Relaxed structures: R-3m RbHoS2(10-14) on I41/amd ZrSiO4(110)

3 cells of RbHoS2(10-14) on 4 of ZrSiO4(110), with [20-2-1] along [1-10]; the film is strained by +4.8% and −0.7% in the plane and −0.8% along its normal. The learned potential PET-MAD placed the film on the substrate, for up to three pairs of terminations. DFT then relaxed up to 6 Å on each side of the interface, with the rest of the substrate held and the rest of the film rigid, and the same atoms of each slab alone.

The interface (21 Ho, 128 O, 21 Rb, 42 S, 32 Si and 32 Zr atoms), relaxed in r2SCAN+rVV10:
276
Lattice="-7.8639 5.0422 0 -6.466 -10.0844 0 0 0 51.84" pbc="T T F"
O -7.819 -8.991 6.564
O -7.415 -6.146 6.55
O -10.134 -3.949 6.564
O -4.586 -3.949 6.564
O -9.73 -1.104 6.55
O -4.182 -1.104 6.55
O -6.901 1.093 6.564
O -6.497 3.938 6.55
Si -7.623 -7.564 7.352
Si -9.939 -2.522 7.352
Si -4.391 -2.522 7.352
Si -6.706 2.52 7.352
Zr -11.558 -5.044 7.595
Zr -6.01 -5.044 7.595
Zr -8.325 -0.002 7.595
Zr -2.777 -0.002 7.595
O -8.977 -7.848 8.295
O -6.281 -7.268 8.309
O -11.292 -2.806 8.295
O -5.744 -2.806 8.295
O -8.597 -2.226 8.309
O -3.048 -2.226 8.309
O -8.059 2.237 8.295
O -5.364 2.816 8.309
O -10.111 -5.456 9.004
O -4.563 -5.456 9.004
O -13.009 -4.624 8.995
O -7.46 -4.624 8.995
O -6.878 -0.414 9.004
O -1.33 -0.414 9.004
O -9.776 0.418 8.995
O -4.227 0.418 8.995
Zr -4.85 -7.562 9.824
Zr -7.165 -2.52 9.824
Zr -1.617 -2.52 9.824
Zr -3.932 2.522 9.824
Si -8.783 -5.042 9.852
Si -3.234 -5.042 9.852
Si -5.55 0.001 9.852
Si -0.001 0.001 9.852
O -6.602 -8.723 10.712
O -8.642 -6.405 10.707
O -8.917 -3.68 10.712
O -3.369 -3.68 10.712
O -10.957 -1.363 10.707
O -5.409 -1.363 10.707
O -5.684 1.362 10.712
O -7.724 3.679 10.707
O -11.416 -6.407 11.306
O -5.868 -6.407 11.306
O -11.694 -3.678 11.304
O -6.145 -3.678 11.304
O -8.183 -1.365 11.306
O -2.635 -1.365 11.306
O -8.461 1.364 11.304
O -2.912 1.364 11.304
Zr -7.624 -7.563 12.172
Si -11.556 -5.042 12.172
Si -6.007 -5.042 12.172
Zr -9.939 -2.521 12.172
Zr -4.391 -2.521 12.172
Si -8.323 0 12.172
Si -2.774 0 12.172
Zr -6.706 2.521 12.172
O -12.86 -5.481 13.033
O -7.311 -5.481 13.033
O -10.251 -4.604 13.033
O -4.703 -4.604 13.033
O -9.627 -0.438 13.033
O -4.079 -0.438 13.033
O -7.018 0.438 13.033
O -1.47 0.438 13.033
O -6.154 -8.002 13.646
O -9.094 -7.125 13.646
O -8.469 -2.959 13.646
O -2.921 -2.959 13.646
O -11.409 -2.083 13.646
O -5.861 -2.083 13.646
O -5.236 2.083 13.646
O -8.176 2.959 13.646
Si -4.849 -7.563 14.508
Zr -8.781 -5.042 14.508
Zr -3.233 -5.042 14.508
Si -7.165 -2.521 14.508
Si -1.616 -2.521 14.508
Zr -5.548 0 14.508
Zr 0 0 14.508
Si -3.932 2.521 14.508
O -10.544 -6.195 15.369
O -4.995 -6.195 15.369
O -12.567 -3.889 15.369
O -7.019 -3.889 15.369
O -7.311 -1.153 15.369
O -1.762 -1.153 15.369
O -9.334 1.153 15.369
O -3.786 1.153 15.369
O -7.478 -8.932 15.982
O -7.77 -6.195 15.982
O -9.793 -3.889 15.982
O -4.245 -3.889 15.982
O -10.085 -1.153 15.982
O -4.537 -1.153 15.982
O -6.56 1.153 15.982
O -6.852 3.889 15.982
Si -7.624 -7.563 16.843
Zr -11.556 -5.042 16.843
Zr -6.007 -5.042 16.843
Si -9.939 -2.521 16.843
Si -4.391 -2.521 16.843
Zr -8.323 0 16.843
Zr -2.774 0 16.843
Si -6.706 2.521 16.843
O -8.928 -8.002 17.704
O -6.319 -7.125 17.704
O -11.243 -2.96 17.704
O -5.695 -2.959 17.704
O -8.635 -2.083 17.704
O -3.086 -2.083 17.704
O -8.011 2.083 17.704
O -5.402 2.959 17.704
O -10.086 -5.481 18.317
O -4.537 -5.481 18.317
O -13.025 -4.604 18.317
O -7.477 -4.604 18.317
O -6.853 -0.438 18.317
O -1.304 -0.438 18.317
O -9.793 0.438 18.317
O -4.244 0.438 18.317
Zr -4.849 -7.563 19.178
Si -8.781 -5.042 19.178
Si -3.233 -5.042 19.178
Zr -7.165 -2.521 19.178
Zr -1.617 -2.521 19.178
Si -5.548 0 19.178
Si 0 0 19.178
Zr -3.932 2.521 19.178
O -6.583 -8.698 20.032
O -8.929 -3.677 20.045
O -3.386 -3.686 20.037
O -5.416 -1.363 20.04
O -5.685 1.371 20.042
O -7.707 3.679 20.05
O -8.646 -6.394 20.061
O -10.958 -1.367 20.05
O -8.193 -1.356 20.62
O -2.659 -1.367 20.58
O -2.874 1.335 20.56
O -8.481 1.381 20.629
O -11.359 -6.419 20.697
O -5.901 -6.372 20.68
O -11.645 -3.708 20.673
O -6.208 -3.667 20.682
Si -2.725 0 21.448
Zr -9.928 -2.534 21.51
Zr -4.38 -2.514 21.466
Si -8.322 0.014 21.461
Zr -6.679 2.53 21.525
Zr -7.662 -7.553 21.561
Si -11.483 -5.055 21.567
Si -6.108 -5.032 21.572
O -1.326 0.313 22.209
O -9.62 -0.416 22.347
O -4.021 -0.394 22.345
O -6.982 0.441 22.274
O -12.832 -5.497 22.38
O -4.74 -4.58 22.373
O -7.385 -5.445 22.501
O -10.215 -4.62 22.497
O -2.917 -2.846 22.908
O -6.176 -7.895 23.011
O -9.096 -7.688 23.009
O -8.45 -2.787 23.029
O -11.382 -2.178 22.986
O -5.775 -2.103 22.953
O -5.262 2.195 23.095
O -8.109 2.783 23.065
Zr -3.255 -5.039 23.676
Zr -5.536 0.027 23.68
Zr -7.849 5.024 23.715
Si -12.702 -2.521 23.944
Si -1.651 -2.511 23.919
Si -7.09 -2.393 23.877
Si -3.878 2.386 24.037
Zr -8.83 -4.696 24.138
O -1.515 -1.065 24.689
O -7.008 -0.99 24.687
O -4.651 -6.153 24.779
O -12.908 -3.931 24.766
O -9.817 1.172 24.809
O -9.932 -6.36 24.908
O -7.073 -3.679 24.852
O -4.276 1.03 24.929
S -9.872 -3.497 26.081
Ho -7.365 -2.615 27.144
S -5.949 3.387 27.084
Rb -5.861 -8.425 27.324
Ho -9.79 -6.143 27.3
Rb -3.664 -5.033 27.251
Rb -1.462 -1.912 27.316
S -4.791 -1.94 27.376
S -7.959 -0.018 27.39
Ho -5.405 0.769 27.448
S -7.133 -5.406 27.464
S -2.676 1.388 27.56
S -7.511 -2.683 29.916
S -9.741 -5.965 30.017
S -5.325 0.699 30.096
Ho -7.039 -5.35 30.175
Rb -10.931 -2.79 30.16
Ho -4.837 -2.011 30.204
Ho -2.669 1.369 30.244
Rb -6.667 3.872 30.212
Rb -8.748 0.525 30.316
S -6.463 -8.054 30.437
S -4.333 -4.709 30.392
S -2.181 -1.34 30.43
S -6.996 -5.348 32.959
S -4.841 -1.986 32.959
S -2.686 1.375 32.959
Ho -6.476 -8.077 33.161
Rb -10.411 -5.56 33.162
Ho -4.32 -4.716 33.161
Rb -8.256 -2.199 33.162
Ho -2.165 -1.354 33.161
Rb -6.1 1.163 33.162
S -11.666 -2.408 33.363
S -9.511 0.953 33.363
S -7.356 4.315 33.363
S -6.472 -8.056 35.907
S -4.316 -4.694 35.907
S -2.161 -1.333 35.907
Rb -7.731 -4.907 36.11
Ho -11.659 -2.382 36.109
Rb -5.576 -1.545 36.11
Ho -9.504 0.98 36.109
Rb -3.42 1.816 36.11
Ho -7.349 4.341 36.109
S -11.142 -5.116 36.311
S -8.986 -1.755 36.311
S -6.831 1.607 36.311
S -11.656 -2.36 38.855
S -9.5 1.001 38.855
S -7.345 4.363 38.855
Rb -7.206 -7.615 39.058
Ho -11.135 -5.09 39.057
Rb -5.051 -4.253 39.058
Ho -8.979 -1.728 39.057
Rb -2.896 -0.892 39.058
Ho -6.824 1.633 39.057
S -8.462 -4.463 39.26
S -6.306 -1.101 39.26
S -4.151 2.26 39.26
S -11.134 -5.107 41.862
S -8.978 -1.746 41.862
S -6.823 1.616 41.862
Ho -8.464 -4.445 42.046
Rb -12.325 -1.974 42.04
Ho -6.309 -1.084 42.046
Rb -10.169 1.387 42.04
Ho -4.153 2.277 42.046
Rb -8.014 4.749 42.04
S -7.902 -7.18 42.12
S -5.747 -3.818 42.12
S -3.591 -0.457 42.12
Ho -7.769 -7.264 44.757
S -8.329 -4.537 44.803
Ho -5.613 -3.902 44.757
S -6.174 -1.176 44.803
Ho -3.458 -0.541 44.757
S -4.018 2.186 44.803
S -5.203 -6.541 45.168
Rb -11.742 -4.721 45.208
S -3.048 -3.179 45.168
Rb -9.587 -1.36 45.208
S -0.892 0.182 45.168
Rb -7.432 2.001 45.208

The strained slab of R-3m RbHoS2(10-14) alone (21 Ho, 21 Rb and 42 S atoms), relaxed in r2SCAN+rVV10:
84
Lattice="-7.8639 5.0422 0 -6.466 -10.0844 0 0 0 32" pbc="T T F"
Rb -5.786 -8.411 6.926
Rb -3.633 -5.047 6.921
Rb -1.477 -1.687 6.925
S -10.142 -3.244 6.987
S -7.986 0.117 6.986
S -5.831 3.478 6.986
S -7.044 -5.231 7.349
S -4.889 -1.869 7.349
S -2.733 1.492 7.349
Ho -9.743 -5.872 7.403
Ho -7.588 -2.51 7.403
Ho -5.432 0.851 7.403
S -9.612 -5.956 10.008
S -7.457 -2.595 10.008
S -5.301 0.767 10.008
Ho -6.903 -5.322 10.09
Rb -10.912 -2.752 10.093
Ho -4.748 -1.961 10.09
Rb -8.755 0.609 10.093
Ho -2.593 1.401 10.091
Rb -6.602 3.974 10.091
S -6.406 -8.013 10.27
S -4.25 -4.652 10.269
S -2.095 -1.29 10.269
S -6.911 -5.305 12.853
S -4.756 -1.944 12.853
S -2.601 1.418 12.853
Ho -6.39 -8.034 13.055
Rb -10.326 -5.517 13.056
Ho -4.235 -4.673 13.055
Rb -8.17 -2.156 13.056
Ho -2.08 -1.312 13.055
Rb -6.015 1.206 13.056
S -11.581 -2.365 13.257
S -9.426 0.996 13.257
S -7.271 4.358 13.257
S -6.386 -8.013 15.801
S -4.231 -4.652 15.801
S -2.076 -1.29 15.801
Rb -7.646 -4.864 16.004
Ho -11.574 -2.339 16.003
Rb -5.49 -1.503 16.004
Ho -9.419 1.023 16.003
Rb -3.335 1.859 16.004
Ho -7.264 4.384 16.003
S -11.056 -5.073 16.205
S -8.901 -1.712 16.205
S -6.746 1.65 16.205
S -11.57 -2.318 18.749
S -9.415 1.044 18.749
S -7.26 4.405 18.749
Rb -7.121 -7.572 18.952
Ho -11.049 -5.047 18.951
Rb -4.966 -4.211 18.952
Ho -8.894 -1.686 18.951
Rb -2.81 -0.849 18.952
Ho -6.739 1.676 18.951
S -8.376 -4.42 19.153
S -6.221 -1.058 19.153
S -4.066 2.303 19.153
S -11.048 -5.065 21.756
S -8.893 -1.703 21.756
S -6.738 1.658 21.756
Ho -8.379 -4.403 21.94
Rb -12.239 -1.931 21.934
Ho -6.223 -1.041 21.94
Rb -10.084 1.43 21.934
Ho -4.068 2.32 21.94
Rb -7.929 4.792 21.934
S -7.817 -7.137 22.014
S -5.661 -3.775 22.014
S -3.506 -0.414 22.014
Ho -7.683 -7.221 24.651
S -8.244 -4.494 24.697
Ho -5.528 -3.86 24.651
S -6.088 -1.133 24.697
Ho -3.373 -0.498 24.651
S -3.933 2.228 24.697
S -5.118 -6.498 25.062
Rb -11.657 -4.679 25.102
S -2.962 -3.136 25.062
Rb -9.502 -1.317 25.102
S -0.807 0.225 25.062
Rb -7.346 2.044 25.102
